Relaxed point defects in Nb4N5 (I4/m)

Each is one defect in a periodic cell, named by the atoms that it adds and removes. Nearby atoms may have rearranged, and its site needn't be the most stable one. Unless it was free, the lattice is the bulk crystal's, which may come from another functional.

One interstitial S atom (N40Nb32S), relaxed in r2SCAN with the lattice free:
73
Lattice="-6.918 6.918 0 6.918 6.918 0 0 -6.918 -8.5666" pbc="T T T"
Nb -0.747 -1.962 -8.565
Nb -4.953 -0.748 -8.565
Nb 4.958 0.75 -8.565
Nb 0.751 1.964 -8.565
Nb -2.731 -1.495 -6.467
N 2.129 -0.649 -6.461
N -2.124 0.651 -6.461
Nb 2.736 1.496 -6.467
N -6.266 2.128 -6.461
Nb 5.425 2.734 -6.467
N -3.457 3.46 -6.485
Nb 1.498 4.185 -6.467
N -0.648 4.792 -6.461
Nb 1.5 -2.75 -6.441
N -0.64 -2.135 -6.437
N 4.785 0.643 -6.437
Nb -4.165 1.499 -6.441
N 0.644 2.137 -6.437
Nb -1.496 2.751 -6.441
N 3.461 3.46 -6.398
Nb -2.748 5.421 -6.441
N 2.138 6.277 -6.437
Nb -0.681 -1.923 -4.321
Nb 1.978 -0.763 -4.325
N 0.002 0.001 -4.308
Nb -1.973 0.764 -4.325
N 2.773 1.193 -4.35
N -4.074 1.353 -4.306
Nb 0.686 1.924 -4.321
N -1.35 2.842 -4.306
N 5.728 2.772 -4.35
N -5.563 4.077 -4.306
N 1.194 4.148 -4.35
Nb -0.761 4.944 -4.325
N -2.839 5.566 -4.306
N 4.149 5.727 -4.35
Nb 1.926 6.235 -4.321
N 0.002 6.919 -4.308
Nb -1.921 7.602 -4.321
Nb 0.766 8.894 -4.325
S 3.461 3.46 -3.319
N -2.13 0.639 -2.157
N 0.642 2.146 -2.17
Nb -1.485 2.747 -2.166
N -3.457 3.46 -2.156
Nb -5.428 4.173 -2.166
N -0.636 4.786 -2.157
N 6.281 4.774 -2.17
Nb -2.743 5.431 -2.166
N -4.783 6.28 -2.157
N 2.147 6.279 -2.17
N -2.142 7.558 -2.17
Nb 2.748 8.406 -2.166
N 0.641 9.051 -2.157
Nb 2.703 1.477 -2.138
Nb 1.479 4.218 -2.138
Nb 4.22 5.443 -2.138
Nb -1.474 9.619 -2.138
N 3.461 3.46 -1.509
N 0.002 0.001 -0.022
Nb 0.712 1.943 -0.023
N -1.336 2.831 -0.024
N 1.262 4.124 -0.01
N -2.828 5.581 -0.024
N 4.126 5.659 -0.01
Nb 1.944 6.209 -0.023
N 0.002 6.919 -0.022
Nb -1.939 7.628 -0.023
N -4.121 8.178 -0.01
N 2.833 8.257 -0.024
N -1.257 9.713 -0.01
N 1.341 11.006 -0.024
Nb -0.707 11.895 -0.023
